Relaxed structures from a DFT study of these cases:
- bulk wurtzite Zn0.67Mg0.33O; ordered alloy with zigzag chains of the rarer cation, stress-free
- bulk rock-salt TiN; stress-free
- a shorted capacitor of wurtzite Zn0.67Mg0.33O (0001) between Ti-ended TiN(111) electrodes; 8 cation planes thick, ordered alloy with zigzag chains of the rarer cation, rock-salt TiN strained to fit the film, single domain

They can include metastable forms, forms that only their symmetry keeps from distorting, and reference structures, such as a clean host or a free molecule. Many lattices were held, and may come from another functional. Learned potentials proposed many of the starting structures, and made any amorphous part.

A periodic stack of film and electrode (8 Mg, 12 N, 24 O, 16 Ti and 16 Zn atoms), relaxed in r2SCAN+rVV10 with its third lattice vector free:
76
Lattice="5.6074 0 0 -2.8037 4.8578 0 1.0127 1.3562 30.7538" pbc="T T T"
Zn 2.804 4.821 0.07
O 2.771 1.596 1.718
O -0.03 3.256 1.866
O 2.808 4.855 1.946
Zn 4.615 1.646 2.54
Zn 1.846 3.189 2.543
Mg -0.913 4.872 2.567
O 4.629 1.61 4.486
O 1.837 3.233 4.488
O -0.977 4.862 4.504
Zn -0.038 3.233 5.142
Mg 2.76 4.854 5.134
Zn 2.767 1.62 5.17
O 2.776 1.598 7.122
O -0.027 3.228 7.102
O 2.792 4.843 7.083
Zn 4.657 1.596 7.739
Zn 1.847 3.235 7.739
Mg -0.961 4.835 7.74
O 4.661 1.591 9.699
O 1.857 3.248 9.7
O -0.984 4.843 9.696
Zn 2.779 1.606 10.3
Zn -0.022 3.226 10.31
Mg 2.776 4.849 10.382
O 2.793 1.604 12.259
O -0.004 3.236 12.27
O 2.812 4.855 12.349
Zn 4.644 1.647 12.925
Zn 1.856 3.198 12.929
Mg -0.902 4.85 12.921
O 4.6 1.646 14.884
O 1.836 3.214 14.885
O -0.94 4.844 14.88
Mg 2.767 4.874 15.324
Zn 2.759 1.584 15.747
Zn -0.035 3.244 15.675
Zn 1.071 2.191 17.714
Zn 0.613 4.845 17.974
Mg 3.868 2.928 18.096
O 5.236 2.141 19.348
O 2.413 2.2 19.34
O 3.86 4.524 19.339
Ti 1.033 1.312 20.602
Ti 3.838 1.334 20.641
Ti -0.38 3.758 20.645
Ti 2.442 3.768 20.636
N 2.433 2.141 21.887
N 5.234 2.137 21.891
N 1.032 4.569 21.86
N 3.832 4.562 21.893
Ti 1.029 2.956 23.11
Ti -0.363 5.37 23.116
Ti 2.421 5.371 23.119
Ti 3.831 2.946 23.154
N 1.027 1.327 24.42
N 3.831 1.326 24.417
N -0.374 3.755 24.417
N 2.429 3.755 24.417
Ti 2.437 2.139 25.706
Ti 5.222 2.139 25.709
Ti 1.026 4.563 25.675
Ti 3.829 4.553 25.709
N 1.025 2.946 26.955
N 3.827 2.942 26.974
N -0.375 5.371 26.956
N 2.423 5.371 26.955
Ti 1.02 1.32 28.195
Ti 3.824 1.317 28.197
Ti -0.375 3.754 28.194
Ti 2.419 3.752 28.194
O 1.022 2.933 29.6
O -0.385 5.37 29.605
O 2.426 5.368 29.603
Zn 3.82 2.947 30.516
Mg 1.024 4.549 30.713
